Relaxed structures from a DFT study of Ir on Rh's site at the 1/2⟨110⟩ 60° dislocation in Rh (Fm-3m)

They can include metastable forms and reference structures, such as a clean host or a free molecule. Learned potentials proposed many of the starting structures, and made any amorphous part.

The defect in the dipole's cell (IrRh629), relaxed in PBEsol with the first 420 atoms held:
630
Lattice="40.6923 0 -0.6684 1.2043 26.2167 0.6924 0 0 8.0214" pbc="T T T"
Rh 19.523 1.009 -0.283
Rh 39.639 9.877 -0.299
Rh 29.058 0.848 -0.168
Rh 24.29 0.858 -0.246
Rh 25.884 3.016 -0.175
Rh 21.156 3.115 -0.21
Rh 22.783 5.244 -0.15
Rh 38.204 7.618 -0.202
Rh 35.098 9.699 -0.171
Rh 36.579 11.949 -0.233
Rh 33.828 0.95 -0.06
Rh 30.61 3.037 -0.112
Rh 35.337 3.162 -0.056
Rh 27.461 5.187 -0.125
Rh 32.133 5.243 -0.098
Rh 36.815 5.379 -0.078
Rh 33.62 7.463 -0.122
Rh 38.6 1.124 0.007
Rh 40.088 3.338 0.003
Rh 2.021 7.829 0.24
Rh 33.509 24.956 0.602
Rh 0.868 5.543 0.703
Rh 35.343 20.712 0.672
Rh 36.815 22.917 0.705
Rh 38.303 25.131 0.701
Rh 2.701 1.299 0.774
Rh 40.088 20.876 0.786
Rh 41.566 23.092 0.764
Rh 7.524 1.367 0.937
Rh 4.237 3.482 0.891
Rh 40.325 14.306 0.942
Rh 38.699 18.637 0.91
Rh 17.13 1.117 1.041
Rh 12.33 1.321 1.006
Rh 9.119 3.534 1.036
Rh 40.47 7.722 1.049
Rh 38.845 12.043 1.031
Rh 37.264 16.377 1.008
Rh 26.672 0.838 1.121
Rh 21.91 0.917 1.071
Rh 23.523 3.05 1.142
Rh 18.78 3.206 1.115
Rh 13.991 3.427 1.091
Rh 5.761 5.64 1.101
Rh 37.373 9.78 1.11
Rh 35.793 14.118 1.095
Rh 31.446 0.884 1.229
Rh 28.246 3.013 1.191
Rh 25.124 5.201 1.198
Rh 29.797 5.202 1.227
Rh 20.435 5.313 1.179
Rh 34.471 5.305 1.249
Rh 15.682 5.508 1.171
Rh 10.679 5.668 1.161
Rh 31.317 7.41 1.23
Rh 35.918 7.533 1.186
Rh 13.092 7.872 1.235
Rh 32.817 9.634 1.207
Rh 34.31 11.87 1.167
Rh 36.211 1.033 1.312
Rh 32.972 3.09 1.255
Rh 37.709 3.246 1.306
Rh 39.172 5.462 1.281
Rh 8.712 7.89 1.279
Rh 14.644 9.988 1.295
Rh 10.167 10.113 1.344
Rh 4.257 7.856 1.431
Rh 5.706 10.07 1.444
Rh 7.198 12.293 1.428
Rh 11.697 12.292 1.371
Rh 13.247 14.443 1.402
Rh 8.709 14.504 1.432
Rh 2.382 25.305 1.436
Rh 2.685 12.212 1.54
Rh 4.172 14.444 1.496
Rh 1.112 16.556 1.548
Rh 5.676 16.668 1.478
Rh 10.244 16.691 1.451
Rh 2.59 18.792 1.498
Rh 7.199 18.879 1.478
Rh 11.812 18.861 1.483
Rh 4.077 21.012 1.474
Rh 13.427 21.012 1.526
Rh 8.749 21.069 1.501
Rh 5.6 23.218 1.488
Rh 7.151 25.407 1.544
Rh 1.209 9.975 1.613
Rh 15.054 23.141 1.586
Rh 10.326 23.24 1.551
Rh 11.919 25.398 1.622
Rh 16.687 25.248 1.658
Rh 31.1 24.913 1.846
Rh 34.413 22.821 1.972
Rh 35.906 25.035 1.999
Rh 0.304 1.219 2.051
Rh 1.797 3.434 2.077
Rh 37.731 20.793 2.1
Rh 39.194 23.009 2.075
Rh 40.692 25.222 2.07
Rh 5.11 1.342 2.204
Rh 40.986 18.722 2.196
Rh 9.931 1.367 2.315
Rh 6.673 3.512 2.323
Rh 3.327 5.594 2.303
Rh 41.111 12.137 2.288
Rh 39.531 16.474 2.272
Rh 36.434 18.532 2.334
Rh 24.29 0.858 2.428
Rh 19.523 1.009 2.391
Rh 14.732 1.227 2.363
Rh 16.392 3.313 2.441
Rh 11.568 3.517 2.406
Rh 39.639 9.877 2.374
Rh 36.579 11.949 2.441
Rh 38.059 14.212 2.351
Rh 35.003 16.28 2.438
Rh 29.058 0.848 2.506
Rh 25.884 3.016 2.499
Rh 21.156 3.115 2.464
Rh 22.783 5.244 2.524
Rh 27.461 5.187 2.549
Rh 18.073 5.403 2.511
Rh 13.223 5.612 2.504
Rh 8.193 5.663 2.482
Rh 38.204 7.618 2.472
Rh 35.098 9.699 2.502
Rh 33.828 0.95 2.613
Rh 30.61 3.037 2.562
Rh 35.337 3.162 2.617
Rh 32.133 5.243 2.576
Rh 36.815 5.379 2.596
Rh 33.62 7.463 2.552
Rh 15.296 7.746 2.563
Rh 10.905 7.923 2.589
Rh 38.6 1.124 2.681
Rh 40.088 3.338 2.677
Rh 6.492 7.859 2.666
Rh 7.936 10.096 2.723
Rh 12.404 10.082 2.652
Rh 9.446 12.31 2.731
Rh 4.946 12.263 2.812
Rh 6.442 14.485 2.795
Rh 10.978 14.492 2.751
Rh 3.393 16.621 2.843
Rh 7.96 16.694 2.798
Rh 12.528 16.655 2.783
Rh 4.893 18.845 2.82
Rh 9.506 18.885 2.816
Rh 1.739 20.95 2.801
Rh 6.413 21.054 2.822
Rh 3.238 23.165 2.794
Rh 4.764 25.371 2.82
Rh 2.021 7.829 2.913
Rh 3.464 10.04 2.855
Rh 1.901 14.385 2.884
Rh 11.086 21.055 2.852
Rh 7.963 23.243 2.859
Rh 12.687 23.206 2.908
Rh 9.538 25.418 2.928
Rh 14.3 25.339 2.979
Rh 35.343 20.712 3.346
Rh 33.509 24.956 3.276
Rh 2.701 1.299 3.447
Rh 0.868 5.543 3.376
Rh 36.815 22.917 3.379
Rh 41.566 23.092 3.438
Rh 38.303 25.131 3.375
Rh 40.088 20.876 3.459
Rh 7.524 1.367 3.611
Rh 4.237 3.482 3.565
Rh 40.325 14.306 3.616
Rh 38.699 18.637 3.584
Rh 21.91 0.917 3.744
Rh 17.13 1.117 3.714
Rh 12.33 1.321 3.679
Rh 9.119 3.534 3.71
Rh 40.47 7.722 3.722
Rh 38.845 12.043 3.705
Rh 37.264 16.377 3.682
Rh 26.672 0.838 3.795
Rh 23.523 3.05 3.816
Rh 18.78 3.206 3.788
Rh 13.991 3.427 3.765
Rh 15.682 5.508 3.845
Rh 5.761 5.64 3.775
Rh 10.679 5.668 3.835
Rh 37.373 9.78 3.784
Rh 34.31 11.87 3.84
Rh 35.793 14.118 3.769
Rh 31.446 0.884 3.903
Rh 28.247 3.013 3.864
Rh 32.972 3.09 3.929
Rh 25.124 5.201 3.871
Rh 29.797 5.202 3.901
Rh 20.435 5.313 3.852
Rh 34.471 5.305 3.923
Rh 31.317 7.41 3.904
Rh 35.918 7.533 3.86
Rh 13.092 7.872 3.909
Rh 32.817 9.634 3.881
Rh 36.211 1.033 3.985
Rh 37.709 3.246 3.98
Rh 39.172 5.462 3.955
Rh 8.712 7.89 3.953
Rh 14.644 9.988 3.969
Rh 10.167 10.113 4.018
Rh 11.697 12.292 4.044
Rh 4.257 7.856 4.105
Rh 5.706 10.07 4.117
Rh 7.198 12.293 4.102
Rh 13.247 14.443 4.076
Rh 8.709 14.504 4.106
Rh 10.244 16.691 4.125
Rh 4.077 21.012 4.148
Rh 2.382 25.305 4.11
Rh 2.685 12.212 4.213
Rh 4.172 14.444 4.17
Rh 1.112 16.556 4.222
Rh 5.676 16.668 4.152
Rh 2.59 18.792 4.172
Rh 7.199 18.879 4.152
Rh 11.812 18.861 4.156
Rh 13.427 21.012 4.2
Rh 8.749 21.069 4.175
Rh 5.6 23.218 4.161
Rh 10.326 23.24 4.225
Rh 7.151 25.407 4.217
Rh 1.209 9.975 4.286
Rh 15.054 23.141 4.26
Rh 16.687 25.248 4.332
Rh 11.919 25.398 4.295
Rh 31.1 24.913 4.519
Rh 34.413 22.821 4.646
Rh 0.304 1.219 4.725
Rh 39.194 23.009 4.749
Rh 35.906 25.035 4.672
Rh 40.692 25.222 4.744
Rh 1.797 3.434 4.751
Rh 37.731 20.793 4.774
Rh 5.11 1.342 4.877
Rh 39.531 16.474 4.946
Rh 40.986 18.722 4.87
Rh 14.732 1.227 5.036
Rh 9.931 1.367 4.989
Rh 6.672 3.512 4.996
Rh 3.327 5.594 4.977
Rh 39.639 9.877 5.048
Rh 41.111 12.137 4.962
Rh 38.059 14.212 5.025
Rh 36.434 18.532 5.008
Rh 24.29 0.858 5.102
Rh 19.523 1.009 5.065
Rh 21.156 3.115 5.138
Rh 16.392 3.313 5.115
Rh 11.568 3.517 5.079
Rh 38.204 7.618 5.146
Rh 36.579 11.949 5.114
Rh 35.003 16.28 5.112
Rh 29.058 0.848 5.18
Rh 25.884 3.016 5.173
Rh 30.61 3.037 5.236
Rh 22.783 5.244 5.198
Rh 27.461 5.187 5.223
Rh 32.133 5.243 5.25
Rh 18.073 5.403 5.184
Rh 13.223 5.612 5.177
Rh 8.193 5.663 5.156
Rh 33.62 7.463 5.226
Rh 15.296 7.746 5.237
Rh 35.098 9.699 5.176
Rh 33.828 0.95 5.287
Rh 35.337 3.162 5.291
Rh 40.088 3.338 5.35
Rh 36.815 5.379 5.27
Rh 6.492 7.859 5.34
Rh 10.905 7.923 5.263
Rh 12.404 10.082 5.325
Rh 38.6 1.124 5.354
Rh 7.936 10.096 5.397
Rh 9.446 12.31 5.404
Rh 10.978 14.492 5.425
Rh 3.464 10.04 5.529
Rh 4.946 12.263 5.486
Rh 6.442 14.485 5.469
Rh 3.393 16.621 5.517
Rh 7.96 16.694 5.472
Rh 12.528 16.655 5.456
Rh 4.893 18.845 5.494
Rh 9.506 18.885 5.49
Rh 1.739 20.95 5.475
Rh 6.413 21.054 5.496
Rh 11.086 21.055 5.526
Rh 3.238 23.165 5.468
Rh 7.963 23.243 5.533
Rh 4.764 25.371 5.494
Rh 2.021 7.829 5.587
Rh 1.901 14.385 5.557
Rh 12.687 23.206 5.582
Rh 9.538 25.418 5.602
Rh 14.3 25.339 5.653
Rh 33.509 24.956 5.95
Rh 0.868 5.543 6.05
Rh 35.343 20.712 6.02
Rh 38.303 25.131 6.049
Rh 2.701 1.299 6.121
Rh 40.088 20.876 6.133
Rh 36.815 22.917 6.052
Rh 41.566 23.092 6.112
Rh 4.237 3.482 6.239
Rh 7.524 1.367 6.284
Rh 40.325 14.306 6.29
Rh 38.699 18.637 6.258
Rh 21.91 0.917 6.418
Rh 17.13 1.117 6.388
Rh 12.33 1.321 6.353
Rh 13.991 3.427 6.438
Rh 9.119 3.534 6.383
Rh 5.761 5.64 6.449
Rh 40.47 7.722 6.396
Rh 38.845 12.043 6.378
Rh 35.793 14.118 6.442
Rh 37.264 16.377 6.356
Rh 26.672 0.838 6.469
Rh 23.523 3.05 6.489
Rh 28.247 3.013 6.538
Rh 18.78 3.206 6.462
Rh 25.124 5.201 6.545
Rh 20.435 5.313 6.526
Rh 15.682 5.508 6.518
Rh 10.679 5.668 6.509
Rh 35.918 7.533 6.533
Rh 37.373 9.78 6.457
Rh 34.31 11.87 6.514
Rh 31.446 0.884 6.576
Rh 32.972 3.09 6.603
Rh 29.797 5.202 6.575
Rh 34.471 5.305 6.596
Rh 39.172 5.462 6.629
Rh 31.317 7.41 6.577
Rh 8.712 7.89 6.627
Rh 13.092 7.872 6.583
Rh 32.817 9.634 6.554
Rh 14.644 9.988 6.643
Rh 36.211 1.033 6.659
Rh 37.709 3.246 6.654
Rh 10.167 10.113 6.691
Rh 11.697 12.292 6.718
Rh 4.257 7.856 6.778
Rh 5.706 10.071 6.791
Rh 7.198 12.293 6.775
Rh 4.172 14.444 6.843
Rh 13.247 14.443 6.75
Rh 8.709 14.504 6.78
Rh 5.676 16.668 6.826
Rh 10.244 16.691 6.799
Rh 2.59 18.792 6.846
Rh 7.199 18.879 6.826
Rh 11.812 18.861 6.83
Rh 4.077 21.012 6.821
Rh 8.749 21.069 6.848
Rh 5.6 23.218 6.835
Rh 2.382 25.305 6.784
Rh 2.685 12.212 6.887
Rh 1.112 16.556 6.895
Rh 13.427 21.012 6.874
Rh 15.054 23.141 6.934
Rh 10.326 23.24 6.898
Rh 7.151 25.407 6.891
Rh 1.209 9.975 6.96
Rh 16.687 25.248 7.006
Rh 11.919 25.398 6.969
Rh 31.1 24.913 7.193
Rh 34.413 22.821 7.319
Rh 35.906 25.035 7.346
Rh 0.304 1.219 7.398
Rh 1.797 3.434 7.424
Rh 37.731 20.793 7.447
Rh 39.194 23.009 7.422
Rh 40.692 25.222 7.417
Rh 40.986 18.722 7.544
Rh 5.11 1.342 7.551
Rh 41.111 12.137 7.635
Rh 39.531 16.474 7.62
Rh 14.732 1.227 7.71
Rh 9.931 1.367 7.662
Rh 6.672 3.512 7.67
Rh 3.327 5.594 7.651
Rh 38.059 14.212 7.698
Rh 36.434 18.532 7.681
Rh 16.392 3.313 7.788
Rh 11.568 3.517 7.753
Rh 8.193 5.663 7.829
Rh 35.003 16.28 7.785
Rh 18.073 5.403 7.858
Rh 13.223 5.612 7.851
Rh 15.296 7.746 7.911
Rh 10.905 7.924 7.936
Rh 6.492 7.859 8.014
Rh 12.404 10.082 7.999
Rh 7.936 10.096 8.07
Rh 9.446 12.31 8.078
Rh 6.442 14.485 8.143
Rh 10.978 14.492 8.1
Rh 7.96 16.694 8.146
Rh 12.528 16.655 8.131
Rh 1.739 20.95 8.149
Rh 3.238 23.165 8.142
Rh 3.464 10.04 8.202
Rh 4.946 12.263 8.16
Rh 1.901 14.385 8.232
Rh 3.393 16.621 8.191
Rh 4.893 18.845 8.168
Rh 9.506 18.885 8.164
Rh 6.413 21.054 8.171
Rh 11.086 21.055 8.2
Rh 7.963 23.243 8.207
Rh 4.764 25.371 8.168
Rh 12.687 23.206 8.256
Rh 14.3 25.339 8.327
Rh 9.538 25.418 8.276
Rh 33.527 14.042 -0.163
Rh 24.398 7.395 -0.106
Rh 29.012 7.377 -0.102
Rh 19.806 7.524 -0.113
Rh 25.967 9.565 -0.075
Rh 30.535 9.586 -0.102
Rh 21.406 9.667 -0.066
Rh 27.502 11.75 -0.054
Rh 32.039 11.81 -0.119
Rh 22.965 11.813 -0.025
Rh 24.515 13.967 0.008
Rh 29.016 13.961 -0.049
Rh 26.049 16.14 0.036
Rh 23.121 18.382 0.139
Rh 27.504 18.362 0.1
Rh 25.527 20.587 0.214
Rh 30.449 20.614 0.274
Rh 27.09 22.72 0.34
Rh 22.219 22.829 0.285
Rh 23.88 24.935 0.37
Rh 28.685 24.888 0.439
Rh 31.972 22.773 0.483
Rh 34.191 18.426 1.138
Rh 22.097 7.447 1.227
Rh 26.705 7.371 1.234
Rh 17.535 7.624 1.224
Rh 31.267 13.991 1.239
Rh 32.748 16.214 1.196
Rh 23.684 9.601 1.268
Rh 28.251 9.561 1.252
Rh 19.139 9.757 1.275
Rh 25.234 11.762 1.301
Rh 29.77 11.77 1.256
Rh 20.701 11.895 1.321
Rh 16.198 12.117 1.341
Rh 26.767 13.943 1.323
Rh 28.28 16.158 1.332
Rh 22.261 14.03 1.365
Rh 17.765 14.254 1.384
Rh 23.809 16.172 1.395
Rh 19.323 16.389 1.433
Rh 14.805 16.589 1.443
Rh 29.722 18.395 1.385
Rh 25.309 18.336 1.468
Rh 20.916 18.511 1.487
Rh 16.404 18.731 1.489
Rh 22.988 20.646 1.547
Rh 18.137 20.853 1.539
Rh 28.016 20.59 1.569
Rh 24.641 22.741 1.644
Rh 19.818 22.943 1.609
Rh 32.882 20.661 1.743
Rh 29.537 22.743 1.726
Rh 26.279 24.888 1.735
Rh 21.478 25.03 1.687
Rh 33.527 14.042 2.511
Rh 24.398 7.395 2.567
Rh 29.012 7.376 2.572
Rh 19.806 7.525 2.561
Rh 25.967 9.561 2.599
Rh 30.535 9.586 2.572
Rh 21.406 9.666 2.608
Rh 16.886 9.868 2.62
Rh 27.502 11.75 2.619
Rh 22.965 11.812 2.649
Rh 32.039 11.81 2.555
Rh 29.015 13.961 2.624
Rh 30.511 16.183 2.608
Rh 31.957 18.4 2.621
Rh 18.446 12.001 2.667
Rh 13.949 12.223 2.691
Rh 24.515 13.964 2.683
Rh 20.013 14.139 2.71
Rh 15.51 14.359 2.73
Rh 26.046 16.141 2.71
Rh 21.569 16.267 2.756
Rh 17.069 16.499 2.776
Rh 23.12 18.384 2.814
Rh 27.504 18.361 2.772
Rh 18.676 18.632 2.827
Rh 14.114 18.808 2.824
Rh 25.528 20.591 2.889
Rh 30.448 20.614 2.948
Rh 20.528 20.749 2.879
Rh 15.775 20.943 2.871
Rh 17.43 23.05 2.935
Rh 27.091 22.721 3.014
Rh 22.218 22.831 2.959
Rh 23.88 24.936 3.044
Rh 19.079 25.14 3.009
Rh 28.685 24.889 3.112
Rh 31.972 22.773 3.157
Rh 34.192 18.426 3.812
Rh 22.097 7.447 3.901
Rh 26.705 7.371 3.908
Rh 17.535 7.624 3.897
Rh 23.684 9.601 3.942
Rh 28.251 9.561 3.926
Rh 19.139 9.757 3.949
Rh 29.77 11.769 3.929
Rh 31.267 13.991 3.913
Rh 32.748 16.214 3.87
Rh 25.234 11.762 3.973
Rh 20.701 11.896 3.995
Rh 16.198 12.117 4.015
Rh 26.766 13.944 3.996
Rh 22.261 14.03 4.032
Rh 28.28 16.158 4.001
Rh 17.765 14.254 4.058
Rh 23.808 16.176 4.08
Rh 19.323 16.388 4.103
Rh 14.805 16.589 4.116
Rh 25.31 18.336 4.132
Rh 29.722 18.395 4.058
Rh 20.915 18.511 4.16
Rh 16.405 18.731 4.163
Rh 22.989 20.648 4.217
Rh 28.015 20.591 4.242
Rh 18.137 20.853 4.213
Rh 24.641 22.741 4.318
Rh 19.818 22.943 4.283
Rh 32.883 20.661 4.417
Rh 29.536 22.743 4.4
Rh 26.279 24.888 4.409
Rh 21.478 25.03 4.361
Rh 24.398 7.395 5.241
Rh 29.012 7.376 5.246
Rh 19.806 7.524 5.235
Rh 30.535 9.587 5.246
Rh 32.039 11.81 5.228
Rh 33.527 14.042 5.185
Rh 25.967 9.564 5.273
Rh 21.406 9.667 5.282
Rh 16.886 9.868 5.293
Rh 22.965 11.814 5.323
Rh 27.502 11.75 5.293
Rh 18.446 12.002 5.341
Rh 29.015 13.961 5.297
Rh 30.508 16.184 5.282
Rh 31.956 18.399 5.295
Rh 13.949 12.223 5.365
Rh 24.514 13.969 5.359
Rh 20.013 14.137 5.384
Rh 15.51 14.36 5.404
Rh 26.047 16.143 5.384
Rh 21.567 16.268 5.43
Rh 17.072 16.499 5.45
Rh 27.505 18.364 5.445
Rh 23.119 18.385 5.489
Rh 18.676 18.631 5.5
Rh 14.114 18.808 5.497
Rh 15.775 20.943 5.545
Rh 25.526 20.587 5.563
Rh 30.448 20.614 5.622
Rh 20.528 20.749 5.553
Rh 22.219 22.83 5.633
Rh 17.43 23.05 5.609
Rh 27.09 22.72 5.687
Rh 23.88 24.935 5.718
Rh 19.08 25.14 5.683
Rh 31.972 22.773 5.831
Rh 28.685 24.888 5.786
Rh 32.748 16.214 6.544
Rh 34.191 18.426 6.485
Rh 22.097 7.448 6.574
Rh 26.705 7.371 6.582
Rh 17.535 7.624 6.571
Rh 23.684 9.601 6.615
Rh 28.251 9.561 6.6
Rh 19.138 9.755 6.623
Rh 25.234 11.763 6.648
Rh 29.77 11.77 6.603
Rh 31.267 13.991 6.587
Rh 20.699 11.893 6.668
Rh 16.198 12.117 6.689
Rh 26.771 13.94 6.669
Rh 22.263 14.037 6.709
Rh 17.765 14.254 6.732
Ir 23.81 16.176 6.748
Rh 28.279 16.158 6.677
Rh 29.722 18.395 6.733
Rh 19.324 16.389 6.779
Rh 14.805 16.589 6.79
Rh 25.315 18.329 6.809
Rh 20.913 18.515 6.835
Rh 16.404 18.731 6.837
Rh 22.985 20.645 6.895
Rh 28.015 20.59 6.916
Rh 18.137 20.853 6.887
Rh 24.641 22.739 6.992
Rh 19.818 22.943 6.956
Rh 21.478 25.03 7.035
Rh 32.882 20.661 7.091
Rh 29.536 22.742 7.074
Rh 26.279 24.888 7.082
Rh 16.886 9.868 7.967
Rh 18.446 12.002 8.015
Rh 13.949 12.223 8.039
Rh 30.508 16.183 7.955
Rh 31.956 18.399 7.968
Rh 20.012 14.137 8.058
Rh 15.511 14.36 8.078
Rh 21.568 16.266 8.102
Rh 17.072 16.499 8.123
Rh 18.676 18.632 8.175
Rh 14.114 18.808 8.171
Rh 20.528 20.749 8.227
Rh 15.775 20.943 8.219
Rh 17.43 23.05 8.283
Rh 19.08 25.14 8.357
